Relaxed surfaces of LiEr3Ir2 (P-3m1)

Miller indices refer to the conventional cell with roughly a = 4.8 Å, c = 12.0 Å. A slab's termination, or an adsorbate's site, needn't be the most stable one. Unless it was free, the lattice is the bulk crystal's, which may come from another functional.

A (0001) slab (12 Er, 8 Ir and 4 Li atoms), relaxed in RPBE with the first 17 atoms held:
24
Lattice="4.8635 0 0 0 8.4237 0 0 0 27.3945" pbc="T T F"
Li 2.432 1.29 6.337
Er 0 2.958 7.484
Er 2.432 6.851 7.472
Ir 0 0.008 8.521
Ir 2.432 4.198 8.623
Er 2.432 1.404 9.469
Er 0 5.616 9.469
Li 0 2.808 10.535
Li 2.432 7.02 10.535
Er 0 0 11.585
Er 2.432 4.212 11.585
Ir 2.432 1.404 12.43
Ir 0 5.616 12.43
Er 0 2.808 13.582
Er 2.432 7.02 13.582
Ir 0 0 14.52
Ir 2.432 4.212 14.52
Er 2.432 1.371 15.443
Er 0 5.648 15.486
Ir 0 2.827 16.399
Ir 2.432 6.998 16.537
Er 2.432 4.084 17.325
Er 0 0.149 17.377
Li 0 5.71 18.501

A (0001) slab (12 Er, 8 Ir and 4 Li atoms), relaxed in RPBE with the first 17 atoms held:
24
Lattice="4.8635 0 0 0 8.4237 0 0 0 27.3945" pbc="T T F"
Li 0 5.709 6.404
Er 0 0.135 7.531
Er 2.432 4.098 7.56
Ir 2.432 6.994 8.368
Ir 0 2.829 8.488
Er 2.432 1.404 9.437
Er 0 5.616 9.437
Ir 0 0 10.375
Ir 2.432 4.212 10.375
Er 0 2.808 11.313
Er 2.432 7.02 11.313
Ir 2.432 1.404 12.465
Ir 0 5.616 12.465
Er 0 0 13.31
Er 2.432 4.212 13.31
Li 0 2.808 14.359
Li 2.432 7.02 14.359
Er 0 5.655 15.373
Er 2.432 1.365 15.485
Ir 2.432 4.203 16.253
Ir 0 8.423 16.396
Er 0 2.998 17.408
Er 2.432 6.817 17.435
Li 2.432 1.273 18.579

A (0001) slab with H added as an adsorbate (24 Er, 1 H, 16 Ir and 8 Li atoms), relaxed in RPBE with the first 34 atoms held:
49
Lattice="4.8635 8.4237 0 -4.8635 8.4237 0 0 0 27.3945" pbc="T T F"
Li -2.432 9.713 6.337
Li 2.432 9.713 6.337
Er 0 2.958 7.484
Er -2.432 6.851 7.472
Er 2.432 6.851 7.472
Er 0 11.382 7.484
Ir 0 0.008 8.521
Ir 0 8.432 8.521
Ir -2.432 12.621 8.623
Ir 2.432 12.621 8.623
Er 0 5.616 9.469
Er -2.432 9.828 9.469
Er 2.432 9.828 9.469
Er 0 14.04 9.469
Li 0 2.808 10.535
Li -2.432 7.02 10.535
Li 2.432 7.02 10.535
Li 0 11.232 10.535
Er 0 0 11.585
Er -2.432 4.212 11.585
Er 2.432 4.212 11.585
Er 0 8.424 11.585
Ir 0 5.616 12.43
Ir -2.432 9.828 12.43
Ir 2.432 9.828 12.43
Ir 0 14.04 12.43
Er 0 2.808 13.582
Er -2.432 7.02 13.582
Er 2.432 7.02 13.582
Er 0 11.232 13.582
Ir 0 0 14.52
Ir -2.432 4.212 14.52
Ir 2.432 4.212 14.52
Ir 0 8.424 14.52
Er 2.432 9.805 15.396
Er 0.012 5.622 15.474
Er -2.432 9.782 15.453
Er -0.012 14.046 15.474
Ir 0.006 2.801 16.401
Ir -0.006 11.225 16.401
Ir 2.432 6.989 16.528
Ir -2.432 6.91 16.569
Er 2.432 12.447 17.345
Er -2.432 12.488 17.333
Er 0.093 8.563 17.37
Er 4.77 8.563 17.37
H -2.432 8.255 17.602
Li -0.005 5.677 18.472
Li 0.005 14.1 18.472

A (0001) slab with H added as an adsorbate (24 Er, 1 H, 16 Ir and 8 Li atoms), relaxed in RPBE with the first 34 atoms held:
49
Lattice="4.8635 8.4237 0 -4.8635 8.4237 0 0 0 27.3945" pbc="T T F"
Li 0 5.709 6.404
Li 0 14.133 6.404
Er 0 0.135 7.531
Er 0 8.559 7.531
Er -2.432 12.522 7.56
Er 2.432 12.522 7.56
Ir -2.432 6.994 8.368
Ir 2.432 6.994 8.368
Ir 0 2.829 8.488
Ir 0 11.253 8.488
Er 0 5.616 9.437
Er -2.432 9.828 9.437
Er 2.432 9.828 9.437
Er 0 14.04 9.437
Ir 0 0 10.375
Ir -2.432 4.212 10.375
Ir 2.432 4.212 10.375
Ir 0 8.424 10.375
Er 0 2.808 11.313
Er -2.432 7.02 11.313
Er 2.432 7.02 11.313
Er 0 11.232 11.313
Ir 0 5.616 12.465
Ir -2.432 9.828 12.465
Ir 2.432 9.828 12.465
Ir 0 14.04 12.465
Er 0 0 13.31
Er -2.432 4.212 13.31
Er 2.432 4.212 13.31
Er 0 8.424 13.31
Li 0 2.808 14.359
Li -2.432 7.02 14.359
Li 2.432 7.02 14.359
Li 0 11.232 14.359
Er 0 14.067 15.342
Er 0 5.652 15.401
Er -2.427 9.797 15.467
Er 2.427 9.797 15.467
Ir -2.427 4.206 16.248
Ir 2.427 4.206 16.248
Ir 0 16.823 16.389
Ir 0 8.45 16.458
Er 0 2.977 17.404
Er -2.509 6.801 17.443
Er 2.509 6.801 17.443
Er 0 11.406 17.378
H 0 7.075 17.502
Li -2.431 9.702 18.533
Li 2.431 9.702 18.533

A (0001) slab with H added as an adsorbate (24 Er, 1 H, 16 Ir and 8 Li atoms), relaxed in RPBE with the first 34 atoms held:
49
Lattice="4.8635 8.4237 0 -4.8635 8.4237 0 0 0 27.3945" pbc="T T F"
Li 0 5.709 6.404
Li 0 14.133 6.404
Er 0 0.135 7.531
Er 0 8.559 7.531
Er -2.432 12.522 7.56
Er 2.432 12.522 7.56
Ir -2.432 6.994 8.368
Ir 2.432 6.994 8.368
Ir 0 2.829 8.488
Ir 0 11.253 8.488
Er 0 5.616 9.437
Er -2.432 9.828 9.437
Er 2.432 9.828 9.437
Er 0 14.04 9.437
Ir 0 0 10.375
Ir -2.432 4.212 10.375
Ir 2.432 4.212 10.375
Ir 0 8.424 10.375
Er 0 2.808 11.313
Er -2.432 7.02 11.313
Er 2.432 7.02 11.313
Er 0 11.232 11.313
Ir 0 5.616 12.465
Ir -2.432 9.828 12.465
Ir 2.432 9.828 12.465
Ir 0 14.04 12.465
Er 0 0 13.31
Er -2.432 4.212 13.31
Er 2.432 4.212 13.31
Er 0 8.424 13.31
Li 0 2.808 14.359
Li -2.432 7.02 14.359
Li 2.432 7.02 14.359
Li 0 11.232 14.359
Er 0.002 14.05 15.339
Er -0.018 5.656 15.41
Er -2.413 9.785 15.491
Er 2.429 9.821 15.471
Ir -2.427 12.633 16.205
Ir -2.412 4.196 16.293
Ir 0.012 8.419 16.387
Ir 4.83 8.409 16.371
Er 0.132 2.993 17.44
Er -2.538 6.846 17.437
Er 2.512 6.861 17.4
Er -0.06 11.42 17.433
H -3.809 9.08 17.521
Li 2.513 9.855 18.517
Li -0.062 8.42 18.956

A (0001) slab with H added as an adsorbate (24 Er, 1 H, 16 Ir and 8 Li atoms), relaxed in RPBE with the first 34 atoms held:
49
Lattice="4.8635 8.4237 0 -4.8635 8.4237 0 0 0 27.3945" pbc="T T F"
Li 0 5.709 6.404
Li 0 14.133 6.404
Er 0 0.135 7.531
Er 0 8.559 7.531
Er -2.432 12.522 7.56
Er 2.432 12.522 7.56
Ir -2.432 6.994 8.368
Ir 2.432 6.994 8.368
Ir 0 2.829 8.488
Ir 0 11.253 8.488
Er 0 5.616 9.437
Er -2.432 9.828 9.437
Er 2.432 9.828 9.437
Er 0 14.04 9.437
Ir 0 0 10.375
Ir -2.432 4.212 10.375
Ir 2.432 4.212 10.375
Ir 0 8.424 10.375
Er 0 2.808 11.313
Er -2.432 7.02 11.313
Er 2.432 7.02 11.313
Er 0 11.232 11.313
Ir 0 5.616 12.465
Ir -2.432 9.828 12.465
Ir 2.432 9.828 12.465
Ir 0 14.04 12.465
Er 0 0 13.31
Er -2.432 4.212 13.31
Er 2.432 4.212 13.31
Er 0 8.424 13.31
Li 0 2.808 14.359
Li -2.432 7.02 14.359
Li 2.432 7.02 14.359
Li 0 11.232 14.359
Er 0 5.646 15.357
Er 0 14.081 15.394
Er -2.423 9.789 15.483
Er 2.423 9.789 15.483
Ir -2.434 12.624 16.261
Ir 2.434 12.624 16.261
Ir 0 8.411 16.402
Ir 0 0.012 16.554
Er 0 3.015 17.416
Er -2.398 6.799 17.449
Er 2.398 6.799 17.449
Er 0 11.422 17.421
H 0 16.83 18.238
Li -2.416 9.693 18.532
Li 2.416 9.693 18.532

A (0001) slab (24 Er, 16 Ir and 8 Li atoms), relaxed in RPBE with the first 34 atoms held:
48
Lattice="4.8635 8.4237 0 -4.8635 8.4237 0 0 0 27.3945" pbc="T T F"
Li -2.432 9.713 6.337
Li 2.432 9.713 6.337
Er 0 2.958 7.484
Er -2.432 6.851 7.472
Er 2.432 6.851 7.472
Er 0 11.382 7.484
Ir 0 0.008 8.521
Ir 0 8.432 8.521
Ir -2.432 12.621 8.623
Ir 2.432 12.621 8.623
Er 0 5.616 9.469
Er -2.432 9.828 9.469
Er 2.432 9.828 9.469
Er 0 14.04 9.469
Li 0 2.808 10.535
Li -2.432 7.02 10.535
Li 2.432 7.02 10.535
Li 0 11.232 10.535
Er 0 0 11.585
Er -2.432 4.212 11.585
Er 2.432 4.212 11.585
Er 0 8.424 11.585
Ir 0 5.616 12.43
Ir -2.432 9.828 12.43
Ir 2.432 9.828 12.43
Ir 0 14.04 12.43
Er 0 2.808 13.582
Er -2.432 7.02 13.582
Er 2.432 7.02 13.582
Er 0 11.232 13.582
Ir 0 0 14.52
Ir -2.432 4.212 14.52
Ir 2.432 4.212 14.52
Ir 0 8.424 14.52
Er -2.432 9.795 15.445
Er 2.432 9.797 15.437
Er 0 5.646 15.479
Er 0 14.069 15.479
Ir -0.003 2.82 16.395
Ir 0.003 11.244 16.395
Ir -2.432 7.004 16.529
Ir 2.432 7.003 16.527
Er -2.432 12.507 17.325
Er 2.432 12.509 17.316
Er -0.008 0.153 17.377
Er 0.008 8.577 17.377
Li -0.017 5.708 18.504
Li 0.017 14.131 18.504

A (0001) slab with OH added as an adsorbate (24 Er, 1 H, 16 Ir, 8 Li and 1 O atoms), relaxed in RPBE with the first 34 atoms held:
50
Lattice="4.8635 8.4237 0 -4.8635 8.4237 0 0 0 27.3945" pbc="T T F"
Li 0 5.709 6.404
Li 0 14.133 6.404
Er 0 0.135 7.531
Er 0 8.559 7.531
Er -2.432 12.522 7.56
Er 2.432 12.522 7.56
Ir -2.432 6.994 8.368
Ir 2.432 6.994 8.368
Ir 0 2.829 8.488
Ir 0 11.253 8.488
Er 0 5.616 9.437
Er -2.432 9.828 9.437
Er 2.432 9.828 9.437
Er 0 14.04 9.437
Ir 0 0 10.375
Ir -2.432 4.212 10.375
Ir 2.432 4.212 10.375
Ir 0 8.424 10.375
Er 0 2.808 11.313
Er -2.432 7.02 11.313
Er 2.432 7.02 11.313
Er 0 11.232 11.313
Ir 0 5.616 12.465
Ir -2.432 9.828 12.465
Ir 2.432 9.828 12.465
Ir 0 14.04 12.465
Er 0 0 13.31
Er -2.432 4.212 13.31
Er 2.432 4.212 13.31
Er 0 8.424 13.31
Li 0 2.808 14.359
Li -2.432 7.02 14.359
Li 2.432 7.02 14.359
Li 0 11.232 14.359
Er 0.009 5.621 15.357
Er -2.425 9.833 15.447
Er 2.453 9.773 15.462
Er -0.038 14.088 15.461
Ir 2.424 12.632 16.212
Ir -0.04 8.43 16.293
Ir -2.446 12.598 16.285
Ir -4.785 8.472 16.381
Er -0.077 2.948 17.406
Er -2.351 6.879 17.408
Er 0.109 11.301 17.414
Er 2.232 6.916 17.608
Li -2.482 9.791 18.515
Li 4.514 8.228 19.082
O 2.959 7.352 19.584
H 2.519 7.347 20.444

A (0001) slab with OH added as an adsorbate (24 Er, 1 H, 16 Ir, 8 Li and 1 O atoms), relaxed in RPBE with the first 34 atoms held:
50
Lattice="4.8635 8.4237 0 -4.8635 8.4237 0 0 0 27.3945" pbc="T T F"
Li 0 5.709 6.404
Li 0 14.133 6.404
Er 0 0.135 7.531
Er 0 8.559 7.531
Er -2.432 12.522 7.56
Er 2.432 12.522 7.56
Ir -2.432 6.994 8.368
Ir 2.432 6.994 8.368
Ir 0 2.829 8.488
Ir 0 11.253 8.488
Er 0 5.616 9.437
Er -2.432 9.828 9.437
Er 2.432 9.828 9.437
Er 0 14.04 9.437
Ir 0 0 10.375
Ir -2.432 4.212 10.375
Ir 2.432 4.212 10.375
Ir 0 8.424 10.375
Er 0 2.808 11.313
Er -2.432 7.02 11.313
Er 2.432 7.02 11.313
Er 0 11.232 11.313
Ir 0 5.616 12.465
Ir -2.432 9.828 12.465
Ir 2.432 9.828 12.465
Ir 0 14.04 12.465
Er 0 0 13.31
Er -2.432 4.212 13.31
Er 2.432 4.212 13.31
Er 0 8.424 13.31
Li 0 2.808 14.359
Li -2.432 7.02 14.359
Li 2.432 7.02 14.359
Li 0 11.232 14.359
Er 0 5.676 15.313
Er 0 14.034 15.41
Er -2.484 9.797 15.533
Er 2.484 9.797 15.533
Ir -2.426 12.641 16.235
Ir 2.426 12.641 16.235
Ir 0 8.41 16.282
Ir 0 16.764 16.443
Er -2.386 6.838 17.409
Er 2.386 6.838 17.409
Er 0 11.235 17.439
Er 0 3.274 17.512
Li -3.53 9.397 18.864
Li 3.53 9.397 18.864
O 0 2.18 19.497
H 0 2.65 20.346

A (0001) slab with OH added as an adsorbate (24 Er, 1 H, 16 Ir, 8 Li and 1 O atoms), relaxed in RPBE with the first 34 atoms held:
50
Lattice="4.8635 8.4237 0 -4.8635 8.4237 0 0 0 27.3945" pbc="T T F"
Li 0 5.709 6.404
Li 0 14.133 6.404
Er 0 0.135 7.531
Er 0 8.559 7.531
Er -2.432 12.522 7.56
Er 2.432 12.522 7.56
Ir -2.432 6.994 8.368
Ir 2.432 6.994 8.368
Ir 0 2.829 8.488
Ir 0 11.253 8.488
Er 0 5.616 9.437
Er -2.432 9.828 9.437
Er 2.432 9.828 9.437
Er 0 14.04 9.437
Ir 0 0 10.375
Ir -2.432 4.212 10.375
Ir 2.432 4.212 10.375
Ir 0 8.424 10.375
Er 0 2.808 11.313
Er -2.432 7.02 11.313
Er 2.432 7.02 11.313
Er 0 11.232 11.313
Ir 0 5.616 12.465
Ir -2.432 9.828 12.465
Ir 2.432 9.828 12.465
Ir 0 14.04 12.465
Er 0 0 13.31
Er -2.432 4.212 13.31
Er 2.432 4.212 13.31
Er 0 8.424 13.31
Li 0 2.808 14.359
Li -2.432 7.02 14.359
Li 2.432 7.02 14.359
Li 0 11.232 14.359
Er 0 5.68 15.346
Er 0 14.025 15.387
Er -2.454 9.806 15.509
Er 2.454 9.806 15.509
Ir 0 8.412 16.315
Ir -2.424 12.643 16.265
Ir 2.424 12.643 16.265
Ir 0 16.725 16.3
Er -2.429 6.869 17.421
Er 2.429 6.869 17.421
Er 0 11.274 17.436
Er 0 3.2 17.488
H 0 0.921 18.639
Li -2.929 9.888 18.983
Li 2.929 9.888 18.983
O 0 1.764 19.201
